Relaxed structures: Mg4RhNi

In Mg4RhNi, every Mg atom was replaced by Al, Zn or Ag. Each began in the structure of Mg4RhNi, and the atoms and the lattice relaxed within its symmetry.

Mg4RhNi (I422), relaxed in vdW-DF3-opt2 (Quantum ESPRESSO):
{"group": "I422", "cell": {"a": 6.178, "c": 5.548}, "sites": [["Mg", "8j", 0.1827, 0.3173, 0.25], ["Ni", "2a", 0, 0, 0], ["Rh", "2b", 0, 0, 0.5]]}

Mg4RhNi (I422), relaxed in optB86b-vdW (VASP):
{"group": "I422", "cell": {"a": 6.186, "c": 5.547}, "sites": [["Mg", "8j", 0.1817, 0.3183, 0.25], ["Ni", "2a", 0, 0, 0], ["Rh", "2b", 0, 0, 0.5]]}

Mg4RhNi (I422), relaxed in HSE06 (our DFT code):
{"group": "I422", "cell": {"a": 6.132, "c": 5.652}, "sites": [["Mg", "8j", 0.1861, 0.3139, 0.25], ["Ni", "2a", 0, 0, 0], ["Rh", "2b", 0, 0, 0.5]]}

Mg4RhNi (I422), relaxed in HSE12s (our DFT code):
{"group": "I422", "cell": {"a": 6.112, "c": 5.657}, "sites": [["Mg", "8j", 0.1862, 0.3138, 0.25], ["Ni", "2a", 0, 0, 0], ["Rh", "2b", 0, 0, 0.5]]}

Al4RhNi (I422), relaxed in PBEsol (our DFT code):
{"group": "I422", "cell": {"a": 5.852, "c": 5.161}, "sites": [["Al", "8j", 0.1793, 0.3207, 0.25], ["Ni", "2a", 0, 0, 0], ["Rh", "2b", 0, 0, 0.5]]}

Al4RhNi (I422), relaxed in optB86b-vdW (VASP):
{"group": "I422", "cell": {"a": 5.873, "c": 5.205}, "sites": [["Al", "8j", 0.1791, 0.3209, 0.25], ["Ni", "2a", 0, 0, 0], ["Rh", "2b", 0, 0, 0.5]]}

Al4RhNi (I422), relaxed in HSE06 (our DFT code):
{"group": "I422", "cell": {"a": 5.854, "c": 5.212}, "sites": [["Al", "8j", 0.187, 0.313, 0.25], ["Ni", "2a", 0, 0, 0], ["Rh", "2b", 0, 0, 0.5]]}

Al4RhNi (I422), relaxed in HSE12s (our DFT code):
{"group": "I422", "cell": {"a": 5.838, "c": 5.2}, "sites": [["Al", "8j", 0.187, 0.313, 0.25], ["Ni", "2a", 0, 0, 0], ["Rh", "2b", 0, 0, 0.5]]}

Zn4RhNi (I4/mmm), relaxed in PBEsol (our DFT code):
{"group": "I4/mmm", "cell": {"a": 5.879, "c": 5.376}, "sites": [["Ni", "2a", 0, 0, 0], ["Rh", "2b", 0, 0, 0.5], ["Zn", "8f", 0.25, 0.25, 0.25]]}

Zn4RhNi (I4/mmm), relaxed in vdW-DF3-opt2 (Quantum ESPRESSO):
{"group": "I4/mmm", "cell": {"a": 5.898, "c": 5.423}, "sites": [["Ni", "2a", 0, 0, 0], ["Rh", "2b", 0, 0, 0.5], ["Zn", "8f", 0.25, 0.25, 0.25]]}

Zn4RhNi (I4/mmm), relaxed in optB86b-vdW (VASP):
{"group": "I4/mmm", "cell": {"a": 5.926, "c": 5.442}, "sites": [["Ni", "2a", 0, 0, 0], ["Rh", "2b", 0, 0, 0.5], ["Zn", "8f", 0.25, 0.25, 0.25]]}

Zn4RhNi (I4/mmm), relaxed in r2SCAN+rVV10 (our DFT code):
{"group": "I4/mmm", "cell": {"a": 5.865, "c": 5.393}, "sites": [["Ni", "2a", 0, 0, 0], ["Rh", "2b", 0, 0, 0.5], ["Zn", "8f", 0.25, 0.25, 0.25]]}

Zn4RhNi (I4/mmm), relaxed in HSE06 (our DFT code):
{"group": "I4/mmm", "cell": {"a": 5.917, "c": 5.491}, "sites": [["Ni", "2a", 0, 0, 0], ["Rh", "2b", 0, 0, 0.5], ["Zn", "8f", 0.25, 0.25, 0.25]]}

Zn4RhNi (I4/mmm), relaxed in HSE12s (our DFT code):
{"group": "I4/mmm", "cell": {"a": 5.905, "c": 5.514}, "sites": [["Ni", "2a", 0, 0, 0], ["Rh", "2b", 0, 0, 0.5], ["Zn", "8f", 0.25, 0.25, 0.25]]}

Ag4RhNi (I422), spin-polarized, relaxed in PBEsol (our DFT code):
{"group": "I422", "cell": {"a": 6.374, "c": 4.707}, "sites": [["Ag", "8j", 0.1538, 0.3462, 0.25], ["Ni", "2a", 0, 0, 0], ["Rh", "2b", 0, 0, 0.5]]}

Ag4RhNi (I422), spin-polarized, relaxed in optB86b-vdW (VASP):
{"group": "I422", "cell": {"a": 6.434, "c": 4.739}, "sites": [["Ag", "8j", 0.1536, 0.3464, 0.25], ["Ni", "2a", 0, 0, 0], ["Rh", "2b", 0, 0, 0.5]]}

Ag4RhNi (I422), spin-polarized, relaxed in HSE06 (our DFT code):
{"group": "I422", "cell": {"a": 6.554, "c": 4.751}, "sites": [["Ag", "8j", 0.1537, 0.3463, 0.25], ["Ni", "2a", 0, 0, 0], ["Rh", "2b", 0, 0, 0.5]]}

Ag4RhNi (I422), spin-polarized, relaxed in HSE12s (our DFT code):
{"group": "I422", "cell": {"a": 6.607, "c": 4.753}, "sites": [["Ag", "8j", 0.1529, 0.3471, 0.25], ["Ni", "2a", 0, 0, 0], ["Rh", "2b", 0, 0, 0.5]]}

Al4RhNi (I4/mmm), held on the lattice of Mg4RhNi, relaxed in r2SCAN (our DFT code):
{"group": "I4/mmm", "cell": {"a": 6.172, "c": 5.54}, "sites": [["Al", "8f", 0.25, 0.25, 0.25], ["Ni", "2a", 0, 0, 0], ["Rh", "2b", 0, 0, 0.5]]}

Al4RhNi (I4/mmm), held on the lattice of Mg4RhNi, relaxed in PBEsol (our DFT code):
{"group": "I4/mmm", "cell": {"a": 6.182, "c": 5.494}, "sites": [["Al", "8f", 0.25, 0.25, 0.25], ["Ni", "2a", 0, 0, 0], ["Rh", "2b", 0, 0, 0.5]]}

Al4RhNi (I4/mmm), held on the lattice of Mg4RhNi, relaxed in optB86b-vdW (VASP):
{"group": "I4/mmm", "cell": {"a": 6.186, "c": 5.547}, "sites": [["Al", "8f", 0.25, 0.25, 0.25], ["Ni", "2a", 0, 0, 0], ["Rh", "2b", 0, 0, 0.5]]}

Al4RhNi (I4/mmm), held on the lattice of Mg4RhNi, relaxed in HSE06 (our DFT code):
{"group": "I4/mmm", "cell": {"a": 6.133, "c": 5.651}, "sites": [["Al", "8f", 0.25, 0.25, 0.25], ["Ni", "2a", 0, 0, 0], ["Rh", "2b", 0, 0, 0.5]]}

Al4RhNi (I4/mmm), held on the lattice of Mg4RhNi, relaxed in HSE12s (our DFT code):
{"group": "I4/mmm", "cell": {"a": 6.111, "c": 5.658}, "sites": [["Al", "8f", 0.25, 0.25, 0.25], ["Ni", "2a", 0, 0, 0], ["Rh", "2b", 0, 0, 0.5]]}
